Relaxed surfaces of NdMnTi2O6 (P42/nmc)

Miller indices refer to the conventional cell with roughly a = 7.6 Å, c = 7.8 Å. A slab's termination, or an adsorbate's site, needn't be the most stable one. Unless it was free, the lattice is the bulk crystal's, which may come from another functional.

A (101) slab (8 Mn, 8 Nd, 48 O and 16 Ti atoms, net moment 8 μB), relaxed in r2SCAN with the first 32 atoms held:
80
Lattice="7.6126 0 0 0 10.8558 0 0 0 25.909" pbc="T T F"
O 1.903 0.225 11.047
Nd 1.903 2.65 11.388
O 5.709 4.903 11.395
Ti 0 0.09 11.539
Ti 3.806 0.09 11.539
Mn 5.709 2.803 11.539
Ti 0 5.517 11.539
Ti 3.806 5.517 11.539
Mn 1.903 8.231 11.539
O 1.903 6.132 11.683
Nd 5.709 8.385 11.69
O 5.709 10.809 12.03
O 0.328 9.227 12.518
O 3.478 9.227 12.518
O 0.446 4.006 12.722
O 3.361 4.006 12.722
O 0.409 1.182 13.187
O 3.397 1.182 13.187
O 4.215 6.61 13.187
O 7.203 6.61 13.187
O 5.709 2.694 13.64
Nd 1.903 5.409 14.101
O 5.709 8.765 14.108
Mn 1.903 0.134 14.252
Ti 0 2.848 14.252
Ti 3.806 2.848 14.252
Mn 5.709 5.562 14.252
Ti 0 8.276 14.252
Ti 3.806 8.276 14.252
Nd 5.709 0.288 14.403
O 1.903 7.787 14.396
O 1.903 3.002 14.864
O 4.066 0.966 8.04
O 7.353 0.966 8.04
O 0.239 6.462 7.958
O 3.567 6.462 7.958
O 5.709 8.332 8.336
O 5.709 3.305 8.555
Mn 5.709 10.601 8.662
Nd 1.903 10.73 8.723
Ti 3.819 8.047 8.796
Ti 7.6 8.047 8.796
O 1.903 2.356 8.933
Ti 3.918 2.53 8.893
Ti 7.501 2.53 8.893
Mn 1.903 5.552 8.85
Nd 5.709 5.596 8.96
O 1.903 8.348 9.412
O 0.393 4.437 9.911
O 3.414 4.437 9.911
O 4.163 9.886 9.965
O 7.256 9.886 9.965
O 4.267 7.05 10.426
O 7.152 7.05 10.426
O 4.129 1.852 10.639
O 7.29 1.852 10.639
O 4.125 4.617 15.177
O 7.294 4.617 15.177
O 0.398 9.962 15.258
O 3.408 9.962 15.258
O 4.262 1.772 15.774
O 7.157 1.772 15.774
O 4.153 7.314 16.025
O 7.266 7.314 16.025
O 1.903 5.903 16.703
Ti 3.867 5.403 16.836
Ti 7.552 5.403 16.836
Nd 1.903 8.273 16.783
O 5.709 10.578 16.764
Ti 0.073 0 17.033
Ti 3.733 0 17.033
Mn 1.903 2.765 17.049
Mn 5.709 8.482 16.96
O 1.903 0.694 17.167
Nd 5.709 2.813 17.333
O 5.709 5.33 17.362
O 0.288 3.835 17.693
O 3.518 3.835 17.693
O 0.143 9.331 17.953
O 3.664 9.331 17.953

A (101) slab (8 Mn, 8 Nd, 48 O and 16 Ti atoms, net moment 8 μB), relaxed in r2SCAN with the first 31 atoms held:
80
Lattice="7.6126 0 0 0 10.8558 0 0 0 26.3743" pbc="T T F"
O 1.903 5.743 11.513
Nd 1.903 8.167 11.853
O 5.709 10.42 11.86
Ti 0 0.179 12.004
Ti 3.806 0.179 12.004
Mn 1.903 2.893 12.004
Ti 0 5.607 12.004
Ti 3.806 5.607 12.004
Mn 5.709 8.321 12.004
O 1.903 0.793 12.148
Nd 5.709 3.046 12.155
O 5.709 5.471 12.495
O 0.328 3.888 12.983
O 3.478 3.888 12.983
O 0.446 9.524 13.187
O 3.361 9.524 13.187
O 4.215 1.271 13.652
O 7.203 1.271 13.652
O 0.409 6.699 13.652
O 3.397 6.699 13.652
O 5.709 8.212 14.106
Nd 1.903 0.07 14.567
O 5.709 3.427 14.574
Mn 5.709 0.224 14.718
Ti 0 2.938 14.718
Ti 3.806 2.938 14.718
Mn 1.903 5.652 14.718
Ti 0 8.366 14.718
Ti 3.806 8.366 14.718
O 1.903 2.449 14.862
Nd 5.709 5.805 14.869
O 3.211 3.966 7.845
O 3.571 1.103 8.445
O 0.259 1.171 8.48
O 7.393 6.492 8.503
O 4.152 6.579 8.539
O 5.752 2.94 8.86
O 5.734 8.864 9.046
Ti 3.758 2.835 9.05
Mn 5.698 5.258 9.101
Nd 2.024 5.475 9.088
Mn 1.926 0.216 9.325
Nd 5.633 0.325 9.405
Ti 7.61 2.683 9.408
O 1.936 7.909 9.387
Ti 3.953 8.115 9.397
Ti 7.511 8.063 9.357
O 1.851 3.049 9.898
O 7.238 4.529 10.404
O 4.161 4.572 10.429
O 0.43 9.963 10.393
O 3.426 9.955 10.396
O 4.265 1.686 10.914
O 7.144 1.713 10.898
O 4.125 7.382 11.123
O 7.293 7.368 11.096
O 1.896 8.54 15.367
O 4.132 10.146 15.667
O 7.257 10.104 15.685
O 0.387 4.633 15.764
O 3.351 4.596 15.767
O 7.142 7.234 16.276
O 4.273 7.27 16.266
O 7.304 1.979 16.505
O 4.152 2.04 16.606
O 1.928 0.587 17.169
Nd 1.878 2.956 17.188
Ti 3.861 0.088 17.328
Ti 7.577 0.115 17.319
Mn 5.748 3.12 17.335
O 5.619 5.158 17.318
Ti 3.736 5.639 17.396
Ti 0.076 5.552 17.533
Mn 1.907 8.339 17.52
O 1.903 6.235 17.717
Nd 5.787 8.475 17.734
O 5.724 0.044 17.847
O 3.562 9.348 18.191
O 0.316 9.394 18.203
O 0.177 4.015 18.433

A (100) slab (8 Mn, 8 Nd, 48 O and 16 Ti atoms, net moment 7.9 μB), relaxed in r2SCAN with the first 29 atoms held:
80
Lattice="7.6126 0 0 0 7.7393 0 0 0 29.2877" pbc="T T F"
O 5.709 4.117 13.024
O 1.903 0.539 13.141
O 0.409 5.804 13.06
O 3.397 5.804 13.06
Ti 0 0 13.469
Ti 3.806 0 13.469
Ti 0 3.87 13.469
Ti 3.806 3.87 13.469
O 5.709 7.2 13.798
O 4.215 1.935 13.879
O 7.203 1.935 13.879
O 1.903 3.622 13.915
Nd 1.903 1.72 15.373
Mn 5.709 1.935 15.373
O 4.135 4.408 15.373
O 7.284 4.408 15.373
Nd 1.903 5.589 15.373
Mn 5.709 5.804 15.373
O 0.446 7.492 15.373
O 3.361 7.492 15.373
O 1.903 3.622 16.83
O 4.215 1.935 16.867
O 7.203 1.935 16.867
O 5.709 7.2 16.948
Ti 0 0 17.276
Ti 3.806 0 17.276
Ti 0 3.87 17.276
Ti 3.806 3.87 17.276
O 1.903 0.539 17.604
Mn 5.709 2.628 7.677
Nd 1.903 1.567 7.845
O 4.142 4.332 7.795
O 7.276 4.332 7.795
O 0.497 7.483 7.78
O 3.309 7.483 7.78
Nd 1.903 5.649 8.003
Mn 5.709 5.566 8.047
O 4.233 1.94 9.215
O 7.186 1.94 9.215
O 1.903 3.521 9.165
O 5.709 7.121 9.338
Ti 3.858 0.015 9.594
Ti 7.561 0.015 9.594
Ti 0.019 3.812 9.67
Ti 3.787 3.812 9.67
O 1.903 0.583 9.973
O 0.461 5.791 10.049
O 3.346 5.791 10.049
O 5.709 4.128 10.095
O 4.25 0.24 11.539
O 7.169 0.24 11.539
Mn 1.903 1.928 11.581
Nd 5.709 2.142 11.587
O 0.324 3.316 11.573
O 3.482 3.316 11.573
Mn 1.903 5.892 11.583
Nd 5.709 6.026 11.592
O 0.425 5.815 17.683
O 3.381 5.815 17.683
O 5.709 4.101 17.766
O 4.237 0.253 19.176
O 7.182 0.253 19.176
O 0.372 3.311 19.165
O 3.435 3.311 19.165
Mn 1.903 1.811 19.302
Nd 5.709 2.156 19.264
Nd 5.709 5.96 19.303
Mn 1.903 6.066 19.337
O 0.219 5.733 20.63
O 3.588 5.733 20.63
O 1.903 0.187 20.693
O 5.709 4.023 20.738
Ti 0.149 3.842 20.946
Ti 3.658 3.842 20.946
Ti 3.876 0.124 21.017
Ti 7.542 0.124 21.017
O 4.092 1.912 21.304
O 7.327 1.912 21.304
O 5.709 7.368 21.355
O 1.903 3.679 21.526

A (001) slab (8 Mn, 8 Nd, 48 O and 16 Ti atoms, net moment 5.9 μB), relaxed in r2SCAN with the first 29 atoms held:
80
Lattice="7.6126 0 0 0 7.6126 0 0 0 29.8178" pbc="T T F"
Ti 0 0 12.168
Ti 3.806 0 12.168
Ti 0 3.806 12.168
Ti 3.806 3.806 12.168
O 5.709 4.252 12.416
O 5.709 7.167 12.416
O 4.135 1.903 12.707
O 7.284 1.903 12.707
Nd 1.903 1.903 13.888
Mn 5.709 1.903 14.103
O 0.409 4.215 14.103
O 3.397 4.215 14.103
Mn 1.903 5.709 14.103
O 0.409 7.203 14.103
O 3.397 7.203 14.103
Nd 5.709 5.709 14.319
O 5.709 0.328 15.499
O 5.709 3.478 15.499
O 0.446 1.903 15.791
O 3.361 1.903 15.791
Ti 0 0 16.038
Ti 3.806 0 16.038
Ti 0 3.806 16.038
Ti 3.806 3.806 16.038
O 4.252 5.709 16.286
O 7.167 5.709 16.286
O 1.903 4.135 16.577
O 1.903 7.284 16.577
Nd 1.903 1.903 17.758
O 5.709 0.242 8.057
O 0.327 1.903 8.113
O 3.48 1.903 8.113
O 5.709 3.564 8.057
Ti 3.87 0.029 8.426
Ti 7.549 0.029 8.426
Ti 3.87 3.778 8.426
Ti 7.549 3.778 8.426
O 4.036 5.709 8.577
O 7.383 5.709 8.577
O 1.903 4.038 8.772
O 1.903 7.381 8.772
Mn 5.709 1.903 9.739
Nd 1.903 1.903 9.959
Mn 1.903 5.709 10.057
O 4.199 0.396 10.254
O 7.22 0.396 10.254
O 4.199 3.41 10.254
O 7.22 3.41 10.254
Nd 5.709 5.709 10.366
O 0.329 5.709 11.614
O 3.478 5.709 11.614
O 1.903 0.453 11.926
O 1.903 3.353 11.926
Mn 5.709 1.903 17.891
Mn 1.903 5.709 17.929
O 4.223 0.406 17.985
O 7.196 0.406 17.985
O 4.223 3.4 17.985
O 7.196 3.4 17.985
Nd 5.709 5.709 18.17
O 0.34 5.709 19.299
O 3.466 5.709 19.299
O 1.903 0.485 19.693
O 1.903 3.322 19.693
Ti 0.028 3.847 19.948
Ti 3.778 3.847 19.948
Ti 0.028 7.572 19.948
Ti 3.778 7.572 19.948
O 5.709 4.278 20.211
O 5.709 7.141 20.211
O 4.075 1.903 20.483
O 7.344 1.903 20.483
Nd 1.903 1.903 21.593
Mn 5.709 1.903 21.679
O 0.36 4.296 21.771
O 3.446 4.296 21.771
Mn 1.903 5.709 21.769
O 0.36 7.123 21.771
O 3.446 7.123 21.771
Nd 5.709 5.709 21.956

A (110) slab (8 Mn, 8 Nd, 48 O and 16 Ti atoms, net moment 8 μB), relaxed in r2SCAN with the first 32 atoms held:
80
Lattice="7.7393 0 0 0 10.7659 0 0 0 25.7387" pbc="T T F"
Ti 0 0 11.482
Ti 3.87 0 11.482
O 5.804 0.579 11.482
Mn 1.935 2.691 11.482
Mn 5.804 2.691 11.482
O 5.804 4.804 11.482
Ti 0 5.383 11.482
Ti 3.87 5.383 11.482
O 1.935 5.962 11.482
Mn 1.935 8.074 11.482
Mn 5.804 8.074 11.482
O 1.935 10.187 11.482
O 3.331 1.578 12.596
O 0.539 3.805 12.596
O 4.408 6.961 12.596
O 7.2 9.188 12.596
O 0.248 1.031 13.143
O 3.622 4.352 13.143
O 7.492 6.414 13.143
O 4.117 9.735 13.143
O 5.804 2.691 13.595
O 1.935 8.074 13.595
Nd 2.15 0 14.174
Nd 6.02 0 14.174
Ti 0 2.691 14.174
Ti 3.87 2.691 14.174
Nd 1.72 5.383 14.174
Nd 5.589 5.383 14.174
Ti 0 8.074 14.174
Ti 3.87 8.074 14.174
O 1.935 2.691 14.752
O 5.804 8.074 14.752
O 7.537 0.986 7.836
O 4.072 4.397 7.836
O 0.202 6.369 7.836
O 3.667 9.78 7.836
O 1.935 2.691 8.245
O 5.804 8.074 8.245
Nd 5.602 0.096 8.816
Ti 0.112 2.535 8.791
Ti 3.757 2.848 8.791
Nd 6.007 5.287 8.816
Nd 2.137 5.478 8.816
Ti 7.627 7.918 8.791
Ti 3.982 8.231 8.791
Nd 1.733 10.67 8.816
O 5.804 2.691 9.281
O 1.935 8.074 9.281
O 3.581 1.037 9.826
O 0.288 4.346 9.826
O 4.158 6.42 9.826
O 7.451 9.729 9.826
O 0.536 1.583 10.441
O 3.334 3.8 10.441
O 7.204 6.966 10.441
O 4.405 9.183 10.441
O 4.094 1 15.158
O 7.515 4.383 15.158
O 3.645 6.383 15.158
O 0.225 9.766 15.158
O 7.139 1.565 15.755
O 4.47 3.818 15.755
O 0.6 6.948 15.755
O 3.27 9.201 15.755
Ti 3.944 0.205 16.846
Ti 7.665 5.178 16.846
Ti 3.795 5.588 16.846
Ti 0.075 10.561 16.846
O 1.829 0.603 16.854
Mn 1.935 2.691 16.868
Mn 5.804 2.691 16.929
O 2.041 4.78 16.854
O 5.91 5.986 16.854
Mn 1.935 8.074 16.929
Mn 5.804 8.074 16.868
O 5.699 10.163 16.854
O 4.189 1.725 17.724
O 7.42 3.658 17.724
O 3.551 7.108 17.724
O 0.319 9.041 17.724

A (201) slab (12 Mn, 12 Nd, 72 O and 24 Ti atoms, net moment 8 μB), relaxed in r2SCAN with the first 45 atoms held:
120
Lattice="7.6126 0 0 0 17.2492 0 0 0 26.0613" pbc="T T F"
O 4.135 10.061 11.176
O 7.284 10.061 11.176
O 4.215 7.182 11.425
O 7.203 7.182 11.425
O 1.903 5.604 11.47
Nd 1.903 11.12 11.697
Mn 1.903 2.689 11.792
Mn 5.709 11.313 11.792
Nd 5.709 2.882 11.887
O 1.903 8.712 12.136
O 4.215 15.445 12.159
O 7.203 15.445 12.159
O 5.709 0.531 12.355
O 0.446 12.827 12.536
O 3.361 12.827 12.536
Ti 0 0.113 12.646
Ti 3.806 0.113 12.646
Ti 0 8.737 12.646
Ti 3.806 8.737 12.646
O 4.252 4.647 12.755
O 7.167 4.647 12.755
O 1.903 16.943 12.936
O 0.409 2.029 13.132
O 3.397 2.029 13.132
O 5.709 8.763 13.155
Nd 1.903 14.593 13.404
Mn 1.903 6.161 13.499
Mn 5.709 14.786 13.499
Nd 5.709 6.354 13.594
O 5.709 11.871 13.821
O 0.409 10.293 13.867
O 3.397 10.293 13.867
O 0.328 7.414 14.116
O 3.478 7.414 14.116
O 1.903 4.213 14.297
O 5.709 2.957 14.41
Ti 0 3.585 14.353
Ti 3.806 3.585 14.353
Ti 0 12.21 14.353
Ti 3.806 12.21 14.353
O 4.135 17.006 14.591
O 7.284 17.006 14.591
O 4.215 14.126 14.84
O 7.203 14.126 14.84
O 1.903 12.548 14.886
O 4.055 3.163 7.877
O 7.364 3.163 7.877
Nd 1.903 4.172 8.156
Mn 1.903 11.955 8.372
Mn 5.709 4.061 8.49
Nd 5.709 13.206 8.602
O 1.903 1.871 8.776
O 5.709 10.894 8.785
O 4.067 8.473 8.889
O 7.351 8.473 8.889
O 0.524 5.745 9.16
O 3.282 5.745 9.16
Ti 3.957 10.223 9.243
Ti 7.462 10.223 9.243
Ti 0.056 1.958 9.286
Ti 3.75 1.958 9.286
O 4.297 14.884 9.351
O 7.122 14.884 9.351
O 1.903 10.076 9.485
O 5.709 1.668 9.578
Nd 1.903 7.652 9.829
O 0.408 12.336 9.803
O 3.398 12.336 9.803
Mn 5.709 7.683 9.896
Nd 5.709 16.512 10.313
O 5.709 4.94 10.353
Mn 1.903 16.502 10.451
O 0.285 0.42 10.571
O 3.521 0.42 10.571
O 0.339 3.299 10.567
O 3.468 3.299 10.567
Ti 0.052 13.865 10.85
Ti 3.754 13.865 10.85
Ti 0.021 5.339 10.898
Ti 3.785 5.339 10.898
O 1.903 14.542 10.91
O 5.709 13.222 10.956
Nd 1.903 0.735 15.168
Mn 1.903 9.724 15.251
Nd 5.709 9.793 15.317
Mn 5.709 0.857 15.364
O 4.197 5.163 15.58
O 7.222 5.163 15.58
O 1.903 15.624 15.577
O 0.469 2.502 15.894
O 3.337 2.502 15.894
O 5.709 7.413 15.859
Ti 0.072 7.064 15.955
Ti 3.734 7.064 15.955
O 4.23 11.601 16.156
O 7.189 11.601 16.156
Ti 0.025 15.745 16.306
Ti 3.781 15.745 16.306
O 1.903 6.621 16.537
O 0.259 8.968 16.522
O 3.548 8.968 16.522
O 5.709 15.733 16.507
Nd 5.709 13.426 16.804
Nd 1.903 4.283 16.922
Mn 5.709 4.196 16.995
Mn 1.903 13.21 16.963
O 0.365 0.075 17.144
O 3.442 0.075 17.144
O 5.709 1.765 17.284
O 0.236 14.281 17.431
O 3.571 14.281 17.431
Ti 0.041 1.974 17.642
Ti 3.766 1.974 17.642
Ti 0.028 10.494 17.667
Ti 3.778 10.494 17.667
O 1.903 11.095 17.847
O 1.903 2.123 18.128
O 4.016 3.772 18.055
O 7.403 3.772 18.055
O 5.709 10.422 18.053

A (102) slab (12 Mn, 12 Nd, 72 O and 24 Ti atoms, net moment 9.9 μB), relaxed in r2SCAN with the first 51 atoms held:
120
Lattice="7.6126 0 0 0 17.0794 0 0 0 26.5291" pbc="T T F"
O 4.252 5.316 11.21
O 7.167 5.316 11.21
O 5.709 2.97 11.52
O 4.215 8.141 11.666
O 7.203 8.141 11.666
O 1.903 11.537 11.832
Ti 0 3.507 11.851
Ti 3.806 3.507 11.851
Ti 0 12.047 11.851
Ti 3.806 12.047 11.851
O 5.709 12.556 11.87
O 0.409 15.952 12.037
O 3.397 15.952 12.037
O 1.903 4.044 12.183
O 0.446 1.698 12.493
O 3.361 1.698 12.493
Mn 1.903 6.08 12.714
Mn 1.903 14.62 12.714
O 5.709 0.162 12.947
Nd 5.709 6.178 12.906
Nd 5.709 14.717 12.906
O 1.903 8.938 13.153
O 4.135 10.594 13.194
O 7.284 10.594 13.194
O 0.409 13.288 13.391
O 3.397 13.288 13.391
Ti 0 0.114 13.576
Ti 3.806 0.114 13.576
Ti 0 8.653 13.576
Ti 3.806 8.653 13.576
O 4.215 4.019 13.761
O 7.203 4.019 13.761
O 0.328 6.713 13.958
O 3.478 6.713 13.958
O 5.709 8.369 13.999
O 1.903 0.065 14.205
Nd 1.903 2.59 14.246
Nd 1.903 11.129 14.246
Mn 5.709 2.687 14.438
Mn 5.709 11.227 14.438
O 4.252 15.609 14.659
O 7.167 15.609 14.659
O 5.709 13.263 14.969
O 4.215 1.355 15.115
O 7.203 1.355 15.115
O 1.903 4.751 15.282
Ti 0 5.26 15.301
Ti 3.806 5.26 15.301
O 5.709 5.77 15.32
Ti 0 13.8 15.301
Ti 3.806 13.8 15.301
O 0.015 12.221 8.118
O 3.791 12.221 8.118
O 5.709 10.224 8.203
Ti 3.863 10.446 8.558
Ti 7.556 10.446 8.558
O 0.226 5.499 8.704
O 3.58 5.499 8.704
O 1.903 10.598 8.811
O 0.301 8.522 9.072
O 3.505 8.522 9.072
Mn 1.903 12.714 9.145
Mn 1.903 4.484 9.39
Nd 5.709 12.79 9.426
Nd 5.709 4.488 9.47
O 5.709 6.883 9.663
O 1.903 15.758 9.689
O 4.117 0.216 9.888
O 7.302 0.216 9.888
Ti 0.015 6.868 9.862
Ti 3.792 6.868 9.862
O 0.486 3.055 10.087
O 3.321 3.055 10.087
O 5.709 15.045 10.278
Ti 0.081 15.57 10.264
Ti 3.726 15.57 10.264
O 4.246 10.804 10.37
O 7.173 10.804 10.37
Nd 1.903 1.155 10.511
O 0.343 13.516 10.541
O 3.463 13.516 10.541
O 1.903 6.787 10.675
Mn 5.709 9.173 10.709
Nd 1.903 9.236 10.77
Mn 5.709 0.953 10.914
O 0.33 9.094 15.466
O 3.476 9.094 15.466
O 1.903 14.319 15.707
O 0.45 11.973 15.872
O 3.356 11.973 15.872
Mn 1.903 16.358 16.143
Mn 1.903 7.884 16.219
Nd 5.709 7.959 16.299
O 5.709 10.464 16.421
Nd 5.709 16.433 16.401
O 4.088 3.788 16.561
O 7.331 3.788 16.561
O 0.438 6.457 16.764
O 3.369 6.457 16.764
Ti 0.008 1.805 16.985
Ti 3.799 1.805 16.985
O 1.903 2.281 16.985
Ti 0.028 10.467 17.093
Ti 3.778 10.467 17.093
O 4.228 14.245 17.197
O 7.191 14.245 17.197
O 5.709 1.566 17.421
O 0.335 16.977 17.447
O 3.472 16.977 17.447
O 1.903 10.161 17.454
Nd 1.903 4.69 17.567
Nd 1.903 12.799 17.737
Mn 5.709 12.722 17.815
Mn 5.709 3.654 17.88
O 4.027 11.712 18.413
O 7.392 11.712 18.413
Ti 0.019 15.491 18.622
Ti 3.788 15.491 18.622
O 1.903 14.897 18.926
O 5.709 15.766 18.875

A (210) slab (12 Mn, 12 Nd, 72 O and 24 Ti atoms, net moment 9.9 μB), relaxed in r2SCAN with the first 53 atoms held:
120
Lattice="7.7393 0 0 0 17.0224 0 0 0 27.1335" pbc="T T F"
O 5.804 0.183 11.467
O 0.539 10.36 11.458
O 3.622 1.901 11.563
O 1.935 7.962 11.833
O 0.248 13.165 11.816
O 4.408 4.549 11.869
Ti 0 0 12.016
Ti 3.87 0 12.016
Ti 0 8.511 12.016
Ti 3.87 8.511 12.016
O 7.492 3.857 12.215
O 5.804 9.06 12.199
O 3.331 12.473 12.162
O 4.117 15.121 12.468
O 7.2 6.662 12.573
O 1.935 16.839 12.565
Nd 1.72 2.553 12.867
Nd 5.589 2.553 12.867
Mn 1.935 11.065 12.867
Mn 5.804 11.065 12.867
O 1.935 5.29 13.169
O 7.2 15.467 13.16
O 4.117 7.008 13.265
O 7.492 1.25 13.519
O 5.804 13.069 13.535
O 3.331 9.656 13.571
Ti 0 5.107 13.718
Ti 3.87 5.107 13.718
Ti 0 13.618 13.718
Ti 3.87 13.618 13.718
O 4.408 0.557 13.865
O 0.248 8.964 13.917
O 1.935 14.167 13.901
O 3.622 3.205 14.17
O 5.804 4.924 14.267
O 0.539 11.769 14.275
Nd 2.15 7.66 14.569
Nd 6.02 7.66 14.569
Mn 1.935 16.171 14.569
Mn 5.804 16.171 14.569
O 0.539 3.551 14.863
O 5.804 10.396 14.871
O 3.622 12.115 14.967
O 1.935 1.153 15.237
O 0.248 6.356 15.221
O 4.408 14.763 15.273
Ti 0 1.702 15.42
Ti 3.87 1.702 15.42
Ti 0 10.213 15.42
Ti 3.87 10.213 15.42
O 5.804 2.251 15.603
O 3.331 5.664 15.567
O 7.492 14.071 15.619
Mn 2.435 12.76 7.99
O 0.238 0.254 8.323
O 2.005 14.756 8.386
Ti 0.177 15.462 8.636
O 7.551 10.652 8.846
Ti 3.918 15.462 8.817
O 3.286 2.259 8.862
O 5.721 15.9 8.873
O 7.301 13.574 9.191
Mn 1.832 1 9.312
Mn 6.277 0.85 9.477
Nd 1.633 9.493 9.59
Nd 5.732 9.412 9.689
O 4.08 13.789 9.785
O 1.894 12.126 9.855
O 7.412 5.318 10.029
O 5.849 2.822 10.084
O 7.567 8.133 10.144
Ti 7.691 12.051 10.098
O 3.159 16.557 10.141
Ti 3.726 3.219 10.261
Ti 7.602 3.575 10.364
Ti 3.853 11.95 10.399
O 4.496 7.518 10.467
O 1.983 3.967 10.593
O 0.245 15.764 10.558
O 3.617 10.054 10.72
O 0.499 1.561 10.848
O 5.794 11.715 10.755
Mn 5.741 6.017 11.079
Nd 6.03 14.503 11.127
Mn 1.46 5.925 11.197
Nd 2.111 14.478 11.211
O 1.919 10.099 15.765
O 4.132 8.342 15.861
O 7.193 16.893 15.904
Mn 1.978 4.338 16.288
Mn 5.484 4.373 16.297
Nd 1.69 12.682 16.306
Nd 5.579 12.686 16.375
O 7.156 8.648 16.555
O 4.105 0.187 16.737
O 1.961 15.574 16.71
O 5.791 6.311 16.807
O 7.51 11.452 16.826
O 3.372 2.853 16.932
Ti 0.124 6.835 17.01
Ti 3.884 15.207 16.963
O 4.459 10.765 17.105
O 1.881 7.236 17.153
Ti 7.587 15.473 17.187
O 0.238 2.164 17.303
Ti 3.887 6.766 17.424
O 3.564 13.537 17.525
O 0.422 4.995 17.618
Mn 5.489 9.189 17.64
O 5.762 15.141 17.603
Nd 2.089 0.858 17.989
Nd 5.907 0.932 18.025
O 3.693 5.138 18.319
Ti 0.118 3.526 18.584
O 4.434 7.91 18.612
O 0.142 16.663 18.575
O 5.994 3.249 18.756
Ti 3.763 3.326 18.854
O 3.984 1.46 19.229
O 1.732 3.013 19.299

A (100) slab (16 Mn, 16 Nd, 96 O and 32 Ti atoms, net moment 15.9 μB), relaxed in r2SCAN with the first 64 atoms held:
160
Lattice="7.7393 0 0 0 15.2253 0 0 0 30.7453" pbc="T T F"
O 4.117 1.903 13.024
O 4.117 9.516 13.024
O 5.804 4.215 13.06
O 0.539 5.709 13.141
O 5.804 7.203 13.06
O 5.804 11.828 13.06
O 0.539 13.322 13.141
O 5.804 14.816 13.06
Ti 0 0 13.469
Ti 3.87 0 13.469
Ti 0 3.806 13.469
Ti 3.87 3.806 13.469
Ti 0 7.613 13.469
Ti 3.87 7.613 13.469
Ti 0 11.419 13.469
Ti 3.87 11.419 13.469
O 7.2 1.903 13.798
O 7.2 9.516 13.798
O 1.935 0.409 13.879
O 1.935 3.397 13.879
O 3.622 5.709 13.915
O 1.935 8.022 13.879
O 1.935 11.01 13.879
O 3.622 13.322 13.915
O 4.408 0.328 15.373
Mn 1.935 1.903 15.373
Mn 5.804 1.903 15.373
O 4.408 3.478 15.373
O 7.492 4.252 15.373
Nd 1.72 5.709 15.373
Nd 5.589 5.709 15.373
O 7.492 7.167 15.373
O 4.408 7.941 15.373
Mn 1.935 9.516 15.373
Mn 5.804 9.516 15.373
O 4.408 11.091 15.373
O 7.492 11.864 15.373
Nd 1.72 13.322 15.373
Nd 5.589 13.322 15.373
O 7.492 14.78 15.373
O 3.622 5.709 16.83
O 3.622 13.322 16.83
O 1.935 0.409 16.867
O 7.2 1.903 16.948
O 1.935 3.397 16.867
O 1.935 8.022 16.867
O 7.2 9.516 16.948
O 1.935 11.01 16.867
Ti 0 0 17.276
Ti 3.87 0 17.276
Ti 0 3.806 17.276
Ti 3.87 3.806 17.276
Ti 0 7.613 17.276
Ti 3.87 7.613 17.276
Ti 0 11.419 17.276
Ti 3.87 11.419 17.276
O 0.539 5.709 17.604
O 0.539 13.322 17.604
O 4.117 1.903 17.721
O 5.804 4.215 17.685
O 5.804 7.203 17.685
O 4.117 9.516 17.721
O 5.804 11.828 17.685
O 5.804 14.816 17.685
O 4.311 11.129 7.845
O 7.526 11.856 7.762
O 7.528 14.689 7.764
O 4.197 8.149 7.868
Nd 1.636 13.328 7.925
Nd 5.728 13.25 7.986
Mn 2.756 9.534 8.103
Mn 5.56 9.556 8.156
O 3.573 5.656 9.238
O 1.95 11.088 9.224
O 3.606 13.379 9.218
O 1.922 0.253 9.272
O 7.291 1.974 9.347
O 1.868 8.125 9.323
O 7.146 9.491 9.328
Ti 0.004 0.209 9.469
O 1.923 3.414 9.468
Ti 3.967 7.383 9.578
Ti 0.029 11.33 9.594
Ti 0.161 3.775 9.743
Ti 0.128 7.564 9.717
Ti 3.77 0.022 9.785
Ti 3.832 3.912 9.83
Ti 3.884 11.533 9.753
O 5.763 14.881 9.92
O 0.315 5.69 10.005
O 0.452 13.285 10.042
O 4.045 1.902 10.072
O 5.756 7.283 10.149
O 4.105 9.564 10.102
O 5.808 11.875 10.061
O 5.72 4.058 10.154
O 0.203 0.438 11.52
Nd 5.998 1.928 11.509
Mn 5.978 5.679 11.492
Mn 1.892 5.776 11.494
O 3.298 7.29 11.546
O 0.232 10.943 11.55
Mn 1.88 13.332 11.548
Mn 6.198 13.38 11.524
Nd 2.114 1.909 11.582
O 0.24 3.382 11.574
O 3.3 4.162 11.612
O 0.245 8.053 11.574
Nd 2.169 9.49 11.559
Nd 6.004 9.465 11.571
O 3.271 11.763 11.588
O 3.293 14.909 11.578
O 3.3 11.775 19.133
O 0.245 0.44 19.171
Nd 2.169 1.877 19.186
Nd 6.004 1.852 19.174
O 0.232 3.331 19.195
O 3.271 4.15 19.157
Mn 1.88 5.72 19.198
Mn 6.198 5.767 19.221
O 3.293 7.296 19.167
O 0.203 8.051 19.226
Nd 2.114 9.521 19.163
Nd 5.998 9.541 19.237
O 0.24 10.994 19.171
O 3.298 14.902 19.199
Mn 5.978 13.292 19.254
Mn 1.892 13.389 19.251
O 4.105 1.951 20.643
O 5.72 11.671 20.591
O 5.756 14.895 20.596
O 5.808 4.262 20.684
O 0.452 5.673 20.703
O 4.045 9.514 20.674
O 0.315 13.303 20.741
O 5.763 7.268 20.826
Ti 3.832 11.525 20.915
Ti 3.884 3.92 20.992
Ti 3.77 7.635 20.96
Ti 0.161 11.388 21.003
Ti 0.128 15.177 21.028
Ti 0.029 3.717 21.151
Ti 3.967 14.996 21.167
Ti 0.004 7.821 21.276
O 1.923 11.027 21.277
O 1.868 0.512 21.422
O 7.146 1.878 21.417
O 7.291 9.587 21.398
O 1.95 3.475 21.521
O 3.606 5.767 21.527
O 1.922 7.865 21.473
O 3.573 13.269 21.507
Mn 2.756 1.921 22.643
Mn 5.56 1.944 22.589
Nd 5.728 5.638 22.76
Nd 1.636 5.716 22.821
O 4.197 0.536 22.878
O 4.311 3.516 22.9
O 7.526 4.244 22.983
O 7.528 7.076 22.981
